Relaxed crystal structures

Sc5Ga3O12 (Ia-3d), relaxed in r2SCAN:
{"group": "Ia-3d", "cell": {"a": 12.153}, "sites": [["Sc", "24c", 0.125, 0, 0.25], ["Sc", "16a", 0, 0, 0], ["Ga", "24d", 0.375, 0, 0.25], ["O", "96h", 0.0252, 0.0631, 0.6565]]}

Sc5Al3O12 (Ia-3d), relaxed in r2SCAN:
{"group": "Ia-3d", "cell": {"a": 11.998}, "sites": [["Sc", "24c", 0.125, 0, 0.25], ["Sc", "16a", 0, 0, 0], ["Al", "24d", 0.375, 0, 0.25], ["O", "96h", 0.0284, 0.0613, 0.6587]]}

Mg3Sc2Ge3O12 (Ia-3d), relaxed in r2SCAN:
{"group": "Ia-3d", "cell": {"a": 12.132}, "sites": [["Mg", "24c", 0.125, 0, 0.25], ["Sc", "16a", 0, 0, 0], ["Ge", "24d", 0.375, 0, 0.25], ["O", "96h", 0.0298, 0.0583, 0.6579]]}

Ca3Sc2Zr3O12 (Ia-3d), relaxed in r2SCAN:
{"group": "Ia-3d", "cell": {"a": 13.053}, "sites": [["Ca", "24c", 0.125, 0, 0.25], ["Sc", "16a", 0, 0, 0], ["Zr", "24d", 0.375, 0, 0.25], ["O", "96h", 0.0285, 0.0557, 0.6494]]}

Sc3Ga3Al2O12 (Ia-3d), relaxed in r2SCAN:
{"group": "Ia-3d", "cell": {"a": 11.826}, "sites": [["Sc", "24c", 0.125, 0, 0.25], ["Al", "16a", 0, 0, 0], ["Ga", "24d", 0.375, 0, 0.25], ["O", "96h", 0.0243, 0.0569, 0.6486]]}

Sc3Ga3Al2O12 (Ia-3d), relaxed in PBEsol:
{"group": "Ia-3d", "cell": {"a": 11.812}, "sites": [["Sc", "24c", 0.125, 0, 0.25], ["Al", "16a", 0, 0, 0], ["Ga", "24d", 0.375, 0, 0.25], ["O", "96h", 0.0238, 0.0578, 0.6487]]}
